Relaxed structures: P-3m1 TiSe2(0001) on P63/mmc Ti(0001)

9 cells of TiSe2(0001) on 13 of Ti(0001), with [2-1-10] along [7-5-20]; the film is strained by −0.7% and −0.7% in the plane and +1.1% along its normal. The learned potential PET-MAD placed the film on the substrate, for up to three pairs of terminations. DFT then relaxed up to 6 Å on each side of the interface, with the rest of the substrate held and the rest of the film rigid, and the same atoms of each slab alone.

The interface (36 Se and 83 Ti atoms), relaxed in r2SCAN+rVV10:
119
Lattice="-2.93 10.1498 0 -7.325 -7.6124 0 0 0 33.6" pbc="T T F"
Ti -7.334 -4.228 6.706
Ti -4.404 -4.228 6.706
Ti -8.799 -1.69 6.706
Ti -5.869 -1.69 6.706
Ti -2.939 -1.69 6.706
Ti -7.334 0.847 6.706
Ti -4.404 0.847 6.706
Ti -1.474 0.847 6.706
Ti -8.799 3.385 6.706
Ti -5.869 3.385 6.706
Ti -2.939 3.385 6.706
Ti -4.404 5.922 6.706
Ti -2.939 8.46 6.706
Ti -7.325 -5.922 8.877
Ti -5.86 -3.384 8.877
Ti -7.325 -0.847 8.877
Ti -4.395 -0.847 8.877
Ti -1.465 -0.847 8.877
Ti -8.79 1.691 8.877
Ti -5.86 1.691 8.877
Ti -2.93 1.691 8.877
Ti -7.325 4.228 8.877
Ti -4.395 4.228 8.877
Ti -1.465 4.228 8.877
Ti -5.86 6.765 8.877
Ti -2.93 6.765 8.877
Ti -7.325 -4.229 11.236
Ti -4.395 -4.229 11.236
Ti -8.79 -1.692 11.236
Ti -5.86 -1.692 11.236
Ti -2.93 -1.692 11.236
Ti -7.325 0.846 11.236
Ti -4.395 0.846 11.236
Ti -1.465 0.846 11.236
Ti -8.79 3.383 11.236
Ti -5.86 3.383 11.236
Ti -2.93 3.383 11.236
Ti -4.395 5.921 11.236
Ti -2.93 8.458 11.236
Ti -7.353 -5.965 13.393
Ti -5.879 -3.345 13.396
Ti -7.281 4.244 13.404
Ti -7.431 -0.93 13.634
Ti -1.341 -0.891 13.631
Ti -4.482 -0.808 13.633
Ti -8.741 1.626 13.581
Ti -2.929 1.594 13.637
Ti -5.789 1.733 13.633
Ti -1.56 4.221 13.564
Ti -4.418 4.344 13.629
Ti -5.838 6.837 13.582
Ti -2.939 6.77 13.679
Ti -7.331 -4.329 15.507
Ti -8.707 3.453 15.531
Ti -4.516 -4.165 15.559
Ti -5.97 -1.828 15.764
Ti -2.915 -1.511 15.816
Ti -7.166 0.758 15.821
Ti -1.284 0.838 15.763
Ti -3.083 3.278 15.828
Ti -5.949 3.528 15.76
Ti -8.912 -1.914 16.003
Ti -4.526 6.105 16.006
Ti -2.682 8.463 16.008
Ti -4.386 0.835 16.061
Se -4.711 -1.225 17.821
Se -2.458 1.549 17.835
Se -5.981 2.148 17.83
Se -7.278 -3.527 17.86
Se -8.38 -0.227 17.86
Se -9.443 3.038 17.872
Se -3.304 4.819 17.869
Se -6.704 5.489 17.873
Se -4.404 8.047 17.872
Ti -6.26 0.233 19.449
Ti -7.778 -5.541 19.507
Ti -5.332 -3.18 19.511
Ti -2.933 -0.555 19.473
Ti -3.941 2.767 19.468
Ti -7.421 3.615 19.517
Ti -8.694 -2.275 19.59
Ti -9.836 1.175 19.596
Ti -4.867 6.128 19.598
Se -5.849 -5.096 21.031
Se -3.386 -2.543 20.996
Se -6.755 -1.699 21.006
Se -1.021 0.056 21.003
Se -4.383 0.825 21.001
Se -7.798 1.613 20.978
Se -1.99 3.379 21.006
Se -5.405 4.144 20.994
Se -2.913 6.741 21.034
Se -7.319 -3.677 24.043
Se -4.877 -1.139 24.043
Se -8.296 -0.294 24.043
Se -2.436 1.398 24.043
Se -5.854 2.244 24.043
Se -9.272 3.09 24.043
Se -3.412 4.781 24.043
Se -6.83 5.627 24.043
Se -4.389 8.165 24.043
Ti -7.813 -5.663 25.572
Ti -5.371 -3.125 25.572
Ti -8.789 -2.279 25.572
Ti -2.929 -0.588 25.572
Ti -6.348 0.258 25.572
Ti -9.766 1.104 25.572
Ti -3.906 2.796 25.572
Ti -7.324 3.641 25.572
Ti -4.883 6.179 25.572
Se -5.853 -5.089 27.1
Se -3.412 -2.552 27.1
Se -6.83 -1.706 27.1
Se -0.97 -0.015 27.1
Se -4.388 0.831 27.1
Se -7.807 1.677 27.1
Se -1.947 3.369 27.1
Se -5.365 4.215 27.1
Se -2.923 6.752 27.1

The strained slab of P-3m1 TiSe2(0001) alone (36 Se and 18 Ti atoms), relaxed in r2SCAN+rVV10:
54
Lattice="-2.93 10.1498 0 -7.325 -7.6124 0 0 0 22.4" pbc="T T F"
Se -7.327 -3.699 6.553
Se -4.888 -1.16 6.553
Se -8.307 -0.315 6.553
Se -2.444 1.376 6.553
Se -5.863 2.222 6.553
Se -9.281 3.068 6.553
Se -3.421 4.76 6.553
Se -6.839 5.605 6.553
Se -4.4 8.143 6.553
Ti -7.813 -5.666 8.088
Ti -5.376 -3.127 8.087
Ti -8.794 -2.281 8.088
Ti -2.927 -0.591 8.088
Ti -6.345 0.255 8.088
Ti -9.764 1.1 8.088
Ti -3.907 2.792 8.088
Ti -7.325 3.638 8.089
Ti -4.888 6.177 8.088
Se -5.863 -5.102 9.615
Se -3.419 -2.565 9.615
Se -6.838 -1.719 9.615
Se -0.98 -0.027 9.616
Se -4.398 0.819 9.616
Se -7.817 1.665 9.616
Se -1.957 3.356 9.616
Se -5.375 4.202 9.616
Se -2.931 6.739 9.615
Se -7.323 -3.689 12.669
Se -4.881 -1.152 12.669
Se -8.3 -0.306 12.669
Se -2.44 1.386 12.669
Se -5.858 2.231 12.669
Se -9.276 3.077 12.669
Se -3.416 4.769 12.669
Se -6.835 5.615 12.669
Se -4.393 8.152 12.669
Ti -7.817 -5.675 14.198
Ti -5.375 -3.138 14.198
Ti -8.793 -2.292 14.198
Ti -2.933 -0.6 14.198
Ti -6.352 0.245 14.198
Ti -9.77 1.091 14.198
Ti -3.91 2.783 14.198
Ti -7.328 3.629 14.198
Ti -4.887 6.166 14.198
Se -5.857 -5.102 15.726
Se -3.416 -2.565 15.726
Se -6.834 -1.719 15.726
Se -0.974 -0.027 15.726
Se -4.392 0.819 15.726
Se -7.811 1.665 15.726
Se -1.951 3.356 15.726
Se -5.369 4.202 15.726
Se -2.927 6.739 15.726
